Relaxed structures from a DFT study of an adlayer of atomic Cl on Si/Ti-terminated C54-TiSi2(131) (axes a < b < c)

They can include metastable forms and reference structures, such as a clean host or a free molecule. Learned potentials proposed many of the starting structures, and made any amorphous part.

A slab (ClSi48Ti24), relaxed in rev-vdW-DF2 with the first 36 atoms held:
73
Lattice="11.2998 0 0 -0.3276 9.7828 0 0 0 25" pbc="T T F"
Ti 2.534 0.134 6.02
Si -0.004 1.211 6
Si 8.731 2.317 6.04
Ti 6.192 3.394 6.02
Si 3.653 4.472 6
Si 1.088 5.578 6.04
Ti 9.849 6.655 6.02
Si 7.311 7.733 6
Si 4.746 8.839 6.04
Si 6.667 0.95 6.575
Si 4.103 2.057 6.615
Ti 1.564 3.134 6.596
Si 10.325 4.211 6.575
Si 7.76 5.317 6.615
Ti 5.221 6.395 6.596
Si 2.682 7.472 6.575
Si 0.117 8.578 6.615
Ti 8.879 9.656 6.596
Si 4.083 0.167 8.302
Si 1.518 1.274 8.342
Ti 10.279 2.351 8.322
Si 7.74 3.428 8.302
Si 5.175 4.535 8.342
Ti 2.636 5.612 8.322
Si 0.098 6.689 8.302
Si 8.832 7.796 8.342
Ti 6.294 8.873 8.322
Si 8.189 1.013 8.918
Ti 5.651 2.09 8.898
Si 3.112 3.168 8.878
Si 0.547 4.274 8.918
Ti 9.308 5.351 8.898
Si 6.769 6.428 8.878
Si 4.204 7.535 8.918
Ti 1.666 8.612 8.898
Si 10.427 9.69 8.878
Si 0.517 2.39 10.635
Si 4.172 5.647 10.627
Si 7.832 8.91 10.628
Si 5.598 0.258 10.686
Ti 3.052 1.329 10.672
Si 9.261 3.522 10.683
Ti 6.702 4.59 10.684
Si 1.615 6.787 10.691
Ti 10.363 7.854 10.678
Ti 9.726 1.04 11.181
Si 7.23 2.147 11.179
Ti 2.088 4.306 11.209
Si 10.89 5.41 11.183
Ti 5.758 7.553 11.175
Si 3.247 8.667 11.208
Si 0.959 0.001 11.295
Si 4.608 3.256 11.289
Si 8.272 6.519 11.274
Ti 7.129 0.28 12.886
Si 4.685 1.267 12.896
Ti 10.789 3.551 12.901
Si 8.34 4.543 12.906
Ti 3.15 6.794 12.903
Si 0.691 7.819 12.904
Si 1.977 2.465 12.955
Si 5.625 5.74 12.966
Si 9.298 8.996 12.976
Ti 6.206 3.26 13.447
Ti 9.866 6.527 13.45
Si 11.192 1.064 13.453
Si 8.747 2.102 13.514
Si 3.619 4.298 13.492
Si 1.097 5.383 13.525
Si 7.275 7.568 13.466
Si 4.814 8.572 13.506
Ti 2.541 0.02 13.621
Cl 2.539 0.095 15.854

A slab (ClSi48Ti24), relaxed in rev-vdW-DF2 with the first 36 atoms held:
73
Lattice="11.2998 0 0 -0.3276 9.7828 0 0 0 25" pbc="T T F"
Ti 2.534 0.134 6.02
Si -0.004 1.211 6
Si 8.731 2.317 6.04
Ti 6.192 3.394 6.02
Si 3.653 4.472 6
Si 1.088 5.578 6.04
Ti 9.849 6.655 6.02
Si 7.311 7.733 6
Si 4.746 8.839 6.04
Si 6.667 0.95 6.575
Si 4.103 2.057 6.615
Ti 1.564 3.134 6.596
Si 10.325 4.211 6.575
Si 7.76 5.317 6.615
Ti 5.221 6.395 6.596
Si 2.682 7.472 6.575
Si 0.117 8.578 6.615
Ti 8.879 9.656 6.596
Si 4.083 0.167 8.302
Si 1.518 1.274 8.342
Ti 10.279 2.351 8.322
Si 7.74 3.428 8.302
Si 5.175 4.535 8.342
Ti 2.636 5.612 8.322
Si 0.098 6.689 8.302
Si 8.832 7.796 8.342
Ti 6.294 8.873 8.322
Si 8.189 1.013 8.918
Ti 5.651 2.09 8.898
Si 3.112 3.168 8.878
Si 0.547 4.274 8.918
Ti 9.308 5.351 8.898
Si 6.769 6.428 8.878
Si 4.204 7.535 8.918
Ti 1.666 8.612 8.898
Si 10.427 9.69 8.878
Si 0.511 2.394 10.627
Ti 10.358 7.851 10.649
Si 7.846 8.921 10.622
Si 5.604 0.253 10.689
Ti 3.048 1.319 10.691
Si 9.251 3.526 10.684
Ti 6.692 4.6 10.689
Si 4.164 5.654 10.661
Si 1.643 6.77 10.679
Ti 5.78 7.554 11.132
Ti 9.728 1.05 11.199
Si 7.221 2.16 11.18
Ti 2.079 4.291 11.232
Si 10.892 5.411 11.189
Si 3.25 8.649 11.218
Si 0.941 0.013 11.268
Si 4.597 3.255 11.304
Si 8.277 6.523 11.258
Si 0.611 7.813 12.767
Ti 7.158 0.295 12.875
Si 4.68 1.26 12.919
Ti 10.784 3.54 12.888
Si 8.325 4.556 12.906
Si 1.966 2.433 12.993
Si 5.607 5.79 12.983
Si 9.325 9.004 12.978
Ti 3.107 6.887 13.061
Ti 6.184 3.285 13.449
Ti 9.849 6.529 13.447
Si 7.313 7.567 13.442
Si 11.215 1.077 13.498
Si 8.729 2.134 13.518
Si 3.611 4.317 13.478
Si 1.051 5.385 13.526
Si 4.949 8.541 13.467
Ti 2.22 9.715 13.53
Cl 2.326 8.251 15.366

A slab (Cl4Si48Ti24), relaxed in rev-vdW-DF2 with the first 36 atoms held:
76
Lattice="11.2998 0 0 -0.3276 9.7828 0 0 0 25" pbc="T T F"
Ti 2.534 0.134 6.02
Si -0.004 1.211 6
Si 8.731 2.317 6.04
Ti 6.192 3.394 6.02
Si 3.653 4.472 6
Si 1.088 5.578 6.04
Ti 9.849 6.655 6.02
Si 7.311 7.733 6
Si 4.746 8.839 6.04
Si 6.667 0.95 6.575
Si 4.103 2.057 6.615
Ti 1.564 3.134 6.596
Si 10.325 4.211 6.575
Si 7.76 5.317 6.615
Ti 5.221 6.395 6.596
Si 2.682 7.472 6.575
Si 0.117 8.578 6.615
Ti 8.879 9.656 6.596
Si 4.083 0.167 8.302
Si 1.518 1.274 8.342
Ti 10.279 2.351 8.322
Si 7.74 3.428 8.302
Si 5.175 4.535 8.342
Ti 2.636 5.612 8.322
Si 0.098 6.689 8.302
Si 8.832 7.796 8.342
Ti 6.294 8.873 8.322
Si 8.189 1.013 8.918
Ti 5.651 2.09 8.898
Si 3.112 3.168 8.878
Si 0.547 4.274 8.918
Ti 9.308 5.351 8.898
Si 6.769 6.428 8.878
Si 4.204 7.535 8.918
Ti 1.666 8.612 8.898
Si 10.427 9.69 8.878
Si 0.518 2.387 10.629
Si 4.182 5.651 10.622
Si 7.833 8.902 10.626
Si 5.584 0.273 10.697
Ti 3.054 1.337 10.672
Si 9.257 3.509 10.688
Ti 6.707 4.568 10.659
Si 1.591 6.775 10.681
Ti 10.369 7.856 10.664
Si 3.194 8.654 11.149
Ti 9.74 1.032 11.155
Si 7.231 2.127 11.214
Ti 2.093 4.302 11.168
Si 10.891 5.397 11.199
Si 8.318 6.459 11.176
Si 0.947 0.002 11.294
Si 4.609 3.271 11.282
Ti 5.732 7.576 11.295
Ti 7.133 0.239 12.939
Si 4.635 1.332 12.896
Ti 10.78 3.525 12.892
Si 8.332 4.503 12.902
Ti 3.13 6.774 12.877
Si 0.684 7.799 12.877
Si 1.972 2.478 12.962
Si 5.588 5.652 12.973
Si 9.34 9.012 12.969
Si 7.414 7.361 13.254
Si 4.599 8.717 13.437
Si 11.194 1.062 13.459
Si 8.784 2.039 13.512
Si 3.509 4.304 13.503
Si 1.125 5.316 13.514
Ti 2.506 0.014 13.623
Ti 6.203 3.247 13.639
Ti 9.856 6.512 13.617
Cl 6.099 9.075 15.177
Cl 2.519 0.057 15.839
Cl 9.86 6.677 15.829
Cl 6.208 3.298 15.853

A slab (Cl4Si48Ti24), relaxed in rev-vdW-DF2 with the first 36 atoms held:
76
Lattice="11.2998 0 0 -0.3276 9.7828 0 0 0 25" pbc="T T F"
Ti 2.534 0.134 6.02
Si -0.004 1.211 6
Si 8.731 2.317 6.04
Ti 6.192 3.394 6.02
Si 3.653 4.472 6
Si 1.088 5.578 6.04
Ti 9.849 6.655 6.02
Si 7.311 7.733 6
Si 4.746 8.839 6.04
Si 6.667 0.95 6.575
Si 4.103 2.057 6.615
Ti 1.564 3.134 6.596
Si 10.325 4.211 6.575
Si 7.76 5.317 6.615
Ti 5.221 6.395 6.596
Si 2.682 7.472 6.575
Si 0.117 8.578 6.615
Ti 8.879 9.656 6.596
Si 4.083 0.167 8.302
Si 1.518 1.274 8.342
Ti 10.279 2.351 8.322
Si 7.74 3.428 8.302
Si 5.175 4.535 8.342
Ti 2.636 5.612 8.322
Si 0.098 6.689 8.302
Si 8.832 7.796 8.342
Ti 6.294 8.873 8.322
Si 8.189 1.013 8.918
Ti 5.651 2.09 8.898
Si 3.112 3.168 8.878
Si 0.547 4.274 8.918
Ti 9.308 5.351 8.898
Si 6.769 6.428 8.878
Si 4.204 7.535 8.918
Ti 1.666 8.612 8.898
Si 10.427 9.69 8.878
Si 0.524 2.391 10.62
Si 4.176 5.638 10.625
Si 7.831 8.907 10.63
Si 5.59 0.254 10.693
Ti 3.053 1.319 10.663
Si 9.228 3.508 10.683
Ti 6.716 4.587 10.659
Si 1.601 6.795 10.696
Ti 10.368 7.863 10.677
Si 10.839 5.382 11.122
Ti 9.737 1.039 11.169
Si 7.236 2.127 11.198
Si 4.665 3.201 11.193
Ti 5.746 7.557 11.159
Si 3.237 8.655 11.213
Si 0.958 0.008 11.277
Ti 2.092 4.307 11.281
Si 8.26 6.523 11.297
Ti 7.122 0.258 12.896
Si 4.675 1.267 12.904
Ti 10.764 3.496 12.871
Si 8.326 4.536 12.874
Si 5.67 5.713 12.922
Ti 3.14 6.762 12.934
Si 1.964 2.405 12.964
Si 0.642 7.903 12.95
Si 9.276 9.006 12.966
Si 0.879 5.488 13.271
Si 3.715 4.157 13.4
Si 11.176 1.038 13.498
Si 8.773 2.038 13.523
Si 7.188 7.565 13.458
Si 4.786 8.577 13.5
Ti 6.199 3.254 13.608
Ti 9.809 6.547 13.63
Ti 2.557 0.001 13.652
Cl 2.918 5.524 15.149
Cl 6.192 3.432 15.821
Cl 9.817 6.624 15.844
Cl 2.602 0.101 15.865

A slab (Cl4Si48Ti24), relaxed in rev-vdW-DF2 with the first 36 atoms held:
76
Lattice="11.2998 0 0 -0.3276 9.7828 0 0 0 25" pbc="T T F"
Ti 2.534 0.134 6.02
Si -0.004 1.211 6
Si 8.731 2.317 6.04
Ti 6.192 3.394 6.02
Si 3.653 4.472 6
Si 1.088 5.578 6.04
Ti 9.849 6.655 6.02
Si 7.311 7.733 6
Si 4.746 8.839 6.04
Si 6.667 0.95 6.575
Si 4.103 2.057 6.615
Ti 1.564 3.134 6.596
Si 10.325 4.211 6.575
Si 7.76 5.317 6.615
Ti 5.221 6.395 6.596
Si 2.682 7.472 6.575
Si 0.117 8.578 6.615
Ti 8.879 9.656 6.596
Si 4.083 0.167 8.302
Si 1.518 1.274 8.342
Ti 10.279 2.351 8.322
Si 7.74 3.428 8.302
Si 5.175 4.535 8.342
Ti 2.636 5.612 8.322
Si 0.098 6.689 8.302
Si 8.832 7.796 8.342
Ti 6.294 8.873 8.322
Si 8.189 1.013 8.918
Ti 5.651 2.09 8.898
Si 3.112 3.168 8.878
Si 0.547 4.274 8.918
Ti 9.308 5.351 8.898
Si 6.769 6.428 8.878
Si 4.204 7.535 8.918
Ti 1.666 8.612 8.898
Si 10.427 9.69 8.878
Ti 6.703 4.568 10.629
Si 4.197 5.665 10.614
Si 7.823 8.91 10.617
Si 5.576 0.279 10.7
Ti 3.045 1.347 10.677
Si 0.516 2.394 10.667
Si 9.291 3.49 10.668
Si 1.595 6.771 10.681
Ti 10.358 7.853 10.697
Ti 2.119 4.308 11.125
Ti 9.734 1.016 11.169
Si 7.234 2.129 11.215
Si 10.887 5.382 11.21
Si 8.29 6.475 11.174
Si 3.186 8.669 11.151
Si 0.94 0.001 11.314
Si 4.615 3.274 11.259
Ti 5.736 7.587 11.31
Si 8.249 4.497 12.754
Ti 7.133 0.234 12.926
Si 4.626 1.344 12.892
Ti 3.172 6.794 12.856
Si 0.679 7.801 12.919
Si 1.962 2.531 12.978
Si 5.633 5.672 12.979
Si 9.332 9.006 13.039
Ti 10.738 3.623 13.063
Si 7.444 7.396 13.289
Si 11.195 1.099 13.437
Si 8.745 2.038 13.513
Si 3.579 4.302 13.462
Si 1.268 5.306 13.456
Ti 9.872 6.415 13.518
Si 4.591 8.747 13.454
Ti 2.488 0.05 13.628
Ti 6.192 3.253 13.633
Cl 6.063 9.118 15.192
Cl 9.977 4.933 15.33
Cl 2.532 0.144 15.846
Cl 6.246 3.346 15.849

A slab (Cl6Si48Ti24), relaxed in rev-vdW-DF2 with the first 36 atoms held:
78
Lattice="11.2998 0 0 -0.3276 9.7828 0 0 0 25" pbc="T T F"
Ti 2.534 0.134 6.02
Si -0.004 1.211 6
Si 8.731 2.317 6.04
Ti 6.192 3.394 6.02
Si 3.653 4.472 6
Si 1.088 5.578 6.04
Ti 9.849 6.655 6.02
Si 7.311 7.733 6
Si 4.746 8.839 6.04
Si 6.667 0.95 6.575
Si 4.103 2.057 6.615
Ti 1.564 3.134 6.596
Si 10.325 4.211 6.575
Si 7.76 5.317 6.615
Ti 5.221 6.395 6.596
Si 2.682 7.472 6.575
Si 0.117 8.578 6.615
Ti 8.879 9.656 6.596
Si 4.083 0.167 8.302
Si 1.518 1.274 8.342
Ti 10.279 2.351 8.322
Si 7.74 3.428 8.302
Si 5.175 4.535 8.342
Ti 2.636 5.612 8.322
Si 0.098 6.689 8.302
Si 8.832 7.796 8.342
Ti 6.294 8.873 8.322
Si 8.189 1.013 8.918
Ti 5.651 2.09 8.898
Si 3.112 3.168 8.878
Si 0.547 4.274 8.918
Ti 9.308 5.351 8.898
Si 6.769 6.428 8.878
Si 4.204 7.535 8.918
Ti 1.666 8.612 8.898
Si 10.427 9.69 8.878
Si 0.523 2.398 10.611
Si 4.18 5.659 10.612
Si 7.838 8.92 10.612
Si 5.581 0.249 10.673
Ti 3.05 1.323 10.673
Si 9.237 3.51 10.673
Ti 6.707 4.584 10.673
Si 1.596 6.771 10.673
Ti 10.365 7.845 10.673
Si 7.191 2.116 11.172
Si 4.636 3.23 11.168
Si 10.849 5.375 11.17
Si 8.294 6.491 11.168
Si 3.207 8.637 11.172
Si 0.651 9.751 11.168
Ti 9.724 1.058 11.281
Ti 2.082 4.318 11.281
Ti 5.74 7.58 11.281
Ti 7.115 0.221 12.902
Si 4.639 1.299 12.887
Ti 10.773 3.481 12.902
Si 8.296 4.56 12.887
Ti 3.13 6.743 12.902
Si 0.653 7.822 12.888
Si 1.986 2.443 13
Si 5.642 5.706 13.001
Si 9.3 8.966 13.001
Si 0.085 0.868 13.286
Si 3.742 4.128 13.287
Si 7.399 7.389 13.286
Si 8.594 2.145 13.458
Si 0.95 5.406 13.454
Si 4.61 8.665 13.457
Ti 6.182 3.246 13.621
Ti 9.839 6.507 13.621
Ti 2.197 9.768 13.621
Cl 10.14 2.522 15.178
Cl 2.498 5.782 15.177
Cl 6.155 9.043 15.179
Cl 2.575 0.073 15.838
Cl 6.23 3.338 15.839
Cl 9.886 6.595 15.839

A slab (Cl6Si48Ti24), relaxed in rev-vdW-DF2 with the first 36 atoms held:
78
Lattice="11.2998 0 0 -0.3276 9.7828 0 0 0 25" pbc="T T F"
Ti 2.534 0.134 6.02
Si -0.004 1.211 6
Si 8.731 2.317 6.04
Ti 6.192 3.394 6.02
Si 3.653 4.472 6
Si 1.088 5.578 6.04
Ti 9.849 6.655 6.02
Si 7.311 7.733 6
Si 4.746 8.839 6.04
Si 6.667 0.95 6.575
Si 4.103 2.057 6.615
Ti 1.564 3.134 6.596
Si 10.325 4.211 6.575
Si 7.76 5.317 6.615
Ti 5.221 6.395 6.596
Si 2.682 7.472 6.575
Si 0.117 8.578 6.615
Ti 8.879 9.656 6.596
Si 4.083 0.167 8.302
Si 1.518 1.274 8.342
Ti 10.279 2.351 8.322
Si 7.74 3.428 8.302
Si 5.175 4.535 8.342
Ti 2.636 5.612 8.322
Si 0.098 6.689 8.302
Si 8.832 7.796 8.342
Ti 6.294 8.873 8.322
Si 8.189 1.013 8.918
Ti 5.651 2.09 8.898
Si 3.112 3.168 8.878
Si 0.547 4.274 8.918
Ti 9.308 5.351 8.898
Si 6.769 6.428 8.878
Si 4.204 7.535 8.918
Ti 1.666 8.612 8.898
Si 10.427 9.69 8.878
Si 5.633 0.262 10.639
Si 0.499 2.376 10.631
Si 4.175 5.668 10.647
Si 1.585 6.713 10.64
Ti 10.389 7.814 10.601
Si 7.873 8.939 10.618
Ti 3.047 1.342 10.706
Si 9.232 3.524 10.695
Ti 6.706 4.611 10.671
Si 8.319 6.504 11.149
Si 3.092 8.598 11.059
Si 7.154 2.162 11.212
Si 4.609 3.276 11.247
Ti 2.093 4.283 11.153
Si 10.88 5.36 11.197
Ti 5.779 7.575 11.243
Si 0.618 9.746 11.262
Ti 9.699 1.084 11.415
Si 0.624 7.769 12.762
Ti 7.2 0.284 12.929
Si 8.265 4.635 12.868
Si 9.425 8.851 12.879
Si 4.577 9.045 12.881
Si 1.993 2.552 13.023
Ti 10.776 3.531 12.954
Si 5.663 5.741 12.951
Ti 3.124 6.864 12.976
Si 4.502 1.561 13.084
Si 0.156 1.033 13.386
Si 7.392 7.471 13.421
Si 3.55 4.385 13.451
Si 1.148 5.306 13.495
Ti 2.189 9.715 13.545
Si 8.549 2.304 13.552
Ti 9.879 6.506 13.622
Ti 6.149 3.366 13.678
Cl 6.803 8.865 15.132
Cl 3.131 8.017 15.15
Cl 9.865 2.904 15.279
Cl 0.853 0.365 15.402
Cl 9.908 6.681 15.836
Cl 6.182 3.532 15.892

A slab (Cl6Si48Ti24), relaxed in rev-vdW-DF2 with the first 36 atoms held:
78
Lattice="11.2998 0 0 -0.3276 9.7828 0 0 0 25" pbc="T T F"
Ti 2.534 0.134 6.02
Si -0.004 1.211 6
Si 8.731 2.317 6.04
Ti 6.192 3.394 6.02
Si 3.653 4.472 6
Si 1.088 5.578 6.04
Ti 9.849 6.655 6.02
Si 7.311 7.733 6
Si 4.746 8.839 6.04
Si 6.667 0.95 6.575
Si 4.103 2.057 6.615
Ti 1.564 3.134 6.596
Si 10.325 4.211 6.575
Si 7.76 5.317 6.615
Ti 5.221 6.395 6.596
Si 2.682 7.472 6.575
Si 0.117 8.578 6.615
Ti 8.879 9.656 6.596
Si 4.083 0.167 8.302
Si 1.518 1.274 8.342
Ti 10.279 2.351 8.322
Si 7.74 3.428 8.302
Si 5.175 4.535 8.342
Ti 2.636 5.612 8.322
Si 0.098 6.689 8.302
Si 8.832 7.796 8.342
Ti 6.294 8.873 8.322
Si 8.189 1.013 8.918
Ti 5.651 2.09 8.898
Si 3.112 3.168 8.878
Si 0.547 4.274 8.918
Ti 9.308 5.351 8.898
Si 6.769 6.428 8.878
Si 4.204 7.535 8.918
Ti 1.666 8.612 8.898
Si 10.427 9.69 8.878
Si 0.522 2.4 10.608
Si 4.18 5.652 10.61
Si 7.835 8.917 10.613
Si 5.572 0.253 10.68
Ti 3.052 1.333 10.676
Si 9.234 3.505 10.676
Ti 6.712 4.572 10.665
Si 1.592 6.771 10.672
Ti 10.364 7.848 10.67
Si 10.852 5.37 11.149
Si 7.196 2.104 11.167
Si 4.643 3.229 11.182
Si 8.295 6.486 11.168
Si 3.197 8.641 11.169
Si 0.654 9.751 11.16
Ti 9.726 1.057 11.277
Ti 2.095 4.314 11.276
Ti 5.729 7.58 11.289
Ti 7.112 0.217 12.907
Si 4.636 1.317 12.894
Ti 10.765 3.466 12.906
Si 8.294 4.558 12.885
Si 5.633 5.658 12.939
Ti 3.121 6.74 12.896
Si 0.643 7.861 12.925
Si 2.014 2.449 12.992
Si 9.291 8.973 12.999
Si 0.094 0.871 13.279
Si 0.883 5.432 13.318
Si 7.383 7.374 13.278
Si 3.705 4.178 13.44
Si 4.598 8.676 13.447
Si 8.588 2.135 13.454
Ti 6.183 3.243 13.616
Ti 9.821 6.519 13.629
Ti 2.203 9.778 13.632
Cl 10.157 2.517 15.172
Cl 2.953 5.542 15.167
Cl 6.141 9.027 15.178
Cl 2.59 0.107 15.849
Cl 6.201 3.336 15.835
Cl 9.825 6.632 15.846

A slab (Cl6Si48Ti24), relaxed in rev-vdW-DF2 with the first 36 atoms held:
78
Lattice="11.2998 0 0 -0.3276 9.7828 0 0 0 25" pbc="T T F"
Ti 2.534 0.134 6.02
Si -0.004 1.211 6
Si 8.731 2.317 6.04
Ti 6.192 3.394 6.02
Si 3.653 4.472 6
Si 1.088 5.578 6.04
Ti 9.849 6.655 6.02
Si 7.311 7.733 6
Si 4.746 8.839 6.04
Si 6.667 0.95 6.575
Si 4.103 2.057 6.615
Ti 1.564 3.134 6.596
Si 10.325 4.211 6.575
Si 7.76 5.317 6.615
Ti 5.221 6.395 6.596
Si 2.682 7.472 6.575
Si 0.117 8.578 6.615
Ti 8.879 9.656 6.596
Si 4.083 0.167 8.302
Si 1.518 1.274 8.342
Ti 10.279 2.351 8.322
Si 7.74 3.428 8.302
Si 5.175 4.535 8.342
Ti 2.636 5.612 8.322
Si 0.098 6.689 8.302
Si 8.832 7.796 8.342
Ti 6.294 8.873 8.322
Si 8.189 1.013 8.918
Ti 5.651 2.09 8.898
Si 3.112 3.168 8.878
Si 0.547 4.274 8.918
Ti 9.308 5.351 8.898
Si 6.769 6.428 8.878
Si 4.204 7.535 8.918
Ti 1.666 8.612 8.898
Si 10.427 9.69 8.878
Si 0.519 2.397 10.611
Si 4.18 5.655 10.609
Si 7.835 8.911 10.611
Si 5.569 0.253 10.678
Ti 3.051 1.337 10.674
Si 9.227 3.509 10.683
Ti 6.713 4.583 10.667
Si 1.588 6.766 10.675
Ti 10.367 7.837 10.663
Si 10.857 5.361 11.148
Si 3.2 8.634 11.145
Si 7.188 2.11 11.165
Si 4.646 3.23 11.174
Si 8.299 6.487 11.183
Si 0.655 9.748 11.161
Ti 9.716 1.056 11.285
Ti 2.097 4.313 11.272
Ti 5.744 7.574 11.28
Ti 7.101 0.213 12.9
Si 4.626 1.356 12.93
Ti 10.761 3.462 12.912
Si 8.292 4.574 12.888
Si 5.66 5.668 12.94
Ti 3.112 6.725 12.899
Si 0.643 7.854 12.92
Si 9.28 8.927 12.942
Si 2.003 2.456 12.991
Si 0.078 0.855 13.271
Si 0.882 5.419 13.326
Si 4.532 8.702 13.308
Si 8.577 2.142 13.448
Si 3.716 4.179 13.427
Si 7.344 7.422 13.426
Ti 2.513 0.007 13.641
Ti 6.189 3.254 13.626
Ti 9.822 6.515 13.624
Cl 10.144 2.505 15.173
Cl 2.958 5.549 15.161
Cl 6.581 8.777 15.163
Cl 6.231 3.376 15.845
Cl 9.798 6.626 15.842
Cl 2.542 0.149 15.857

A slab (Cl7Si48Ti24), relaxed in rev-vdW-DF2 with the first 36 atoms held:
79
Lattice="11.2998 0 0 -0.3276 9.7828 0 0 0 25" pbc="T T F"
Ti 2.534 0.134 6.02
Si -0.004 1.211 6
Si 8.731 2.317 6.04
Ti 6.192 3.394 6.02
Si 3.653 4.472 6
Si 1.088 5.578 6.04
Ti 9.849 6.655 6.02
Si 7.311 7.733 6
Si 4.746 8.839 6.04
Si 6.667 0.95 6.575
Si 4.103 2.057 6.615
Ti 1.564 3.134 6.596
Si 10.325 4.211 6.575
Si 7.76 5.317 6.615
Ti 5.221 6.395 6.596
Si 2.682 7.472 6.575
Si 0.117 8.578 6.615
Ti 8.879 9.656 6.596
Si 4.083 0.167 8.302
Si 1.518 1.274 8.342
Ti 10.279 2.351 8.322
Si 7.74 3.428 8.302
Si 5.175 4.535 8.342
Ti 2.636 5.612 8.322
Si 0.098 6.689 8.302
Si 8.832 7.796 8.342
Ti 6.294 8.873 8.322
Si 8.189 1.013 8.918
Ti 5.651 2.09 8.898
Si 3.112 3.168 8.878
Si 0.547 4.274 8.918
Ti 9.308 5.351 8.898
Si 6.769 6.428 8.878
Si 4.204 7.535 8.918
Ti 1.666 8.612 8.898
Si 10.427 9.69 8.878
Si 0.52 2.404 10.645
Ti 6.729 4.582 10.647
Si 4.192 5.654 10.601
Si 7.831 8.907 10.592
Si 5.561 0.253 10.677
Ti 3.052 1.348 10.69
Si 9.22 3.495 10.698
Si 1.601 6.771 10.666
Ti 10.375 7.843 10.654
Si 7.19 2.101 11.123
Si 10.806 5.338 11.1
Si 3.197 8.642 11.142
Si 0.662 9.745 11.129
Si 4.654 3.243 11.179
Si 8.306 6.49 11.172
Ti 9.734 1.036 11.254
Ti 2.103 4.308 11.283
Ti 5.737 7.581 11.281
Ti 7.104 0.22 12.873
Si 4.643 1.377 12.924
Si 8.274 4.627 12.909
Si 5.683 5.646 12.898
Ti 3.162 6.757 12.9
Si 9.288 8.935 12.875
Si 1.996 2.442 12.984
Ti 10.757 3.48 13.028
Si 0.567 8.009 13
Si 0.91 5.665 13.062
Si 8.533 2.175 13.285
Si 4.55 8.741 13.305
Si 0.046 0.893 13.375
Si 7.342 7.435 13.387
Si 3.729 4.202 13.457
Ti 2.534 0.037 13.634
Ti 6.2 3.266 13.634
Ti 9.784 6.563 13.694
Cl 0.067 4.854 15.018
Cl 6.531 8.814 15.112
Cl 10.433 1.837 15.206
Cl 3.251 5.654 15.165
Cl 9.387 7.21 15.84
Cl 2.544 0.161 15.854
Cl 6.255 3.382 15.854

A slab (Cl7Si48Ti24), relaxed in rev-vdW-DF2 with the first 36 atoms held:
79
Lattice="11.2998 0 0 -0.3276 9.7828 0 0 0 25" pbc="T T F"
Ti 2.534 0.134 6.02
Si -0.004 1.211 6
Si 8.731 2.317 6.04
Ti 6.192 3.394 6.02
Si 3.653 4.472 6
Si 1.088 5.578 6.04
Ti 9.849 6.655 6.02
Si 7.311 7.733 6
Si 4.746 8.839 6.04
Si 6.667 0.95 6.575
Si 4.103 2.057 6.615
Ti 1.564 3.134 6.596
Si 10.325 4.211 6.575
Si 7.76 5.317 6.615
Ti 5.221 6.395 6.596
Si 2.682 7.472 6.575
Si 0.117 8.578 6.615
Ti 8.879 9.656 6.596
Si 4.083 0.167 8.302
Si 1.518 1.274 8.342
Ti 10.279 2.351 8.322
Si 7.74 3.428 8.302
Si 5.175 4.535 8.342
Ti 2.636 5.612 8.322
Si 0.098 6.689 8.302
Si 8.832 7.796 8.342
Ti 6.294 8.873 8.322
Si 8.189 1.013 8.918
Ti 5.651 2.09 8.898
Si 3.112 3.168 8.878
Si 0.547 4.274 8.918
Ti 9.308 5.351 8.898
Si 6.769 6.428 8.878
Si 4.204 7.535 8.918
Ti 1.666 8.612 8.898
Si 10.427 9.69 8.878
Si 5.65 0.251 10.63
Si 0.512 2.393 10.617
Si 4.176 5.648 10.645
Si 1.571 6.708 10.633
Ti 10.381 7.822 10.593
Si 7.865 8.936 10.616
Ti 3.065 1.322 10.678
Si 9.237 3.519 10.695
Ti 6.702 4.609 10.689
Si 3.082 8.59 11.054
Si 7.175 2.148 11.21
Si 4.639 3.231 11.202
Si 10.866 5.371 11.189
Si 8.311 6.506 11.162
Si 0.617 9.762 11.214
Ti 2.098 4.295 11.278
Ti 5.77 7.559 11.264
Ti 9.71 1.08 11.378
Si 0.586 7.837 12.761
Ti 7.206 0.28 12.938
Si 2.014 2.425 12.924
Ti 10.796 3.515 12.945
Si 8.289 4.628 12.863
Ti 3.121 6.886 12.902
Si 9.407 8.866 12.876
Si 4.562 9.072 12.86
Si 5.632 5.712 12.996
Si 4.478 1.608 13.113
Si 0.137 0.987 13.393
Si 0.99 5.454 13.411
Si 7.369 7.449 13.431
Si 8.593 2.276 13.534
Ti 2.191 9.7 13.545
Ti 6.216 3.327 13.647
Si 3.599 4.339 13.593
Ti 9.853 6.527 13.636
Cl 3.09 7.948 15.119
Cl 6.771 8.862 15.13
Cl 9.942 2.903 15.258
Cl 0.877 0.38 15.414
Cl 2.962 4.306 15.635
Cl 9.848 6.72 15.849
Cl 6.383 3.483 15.853
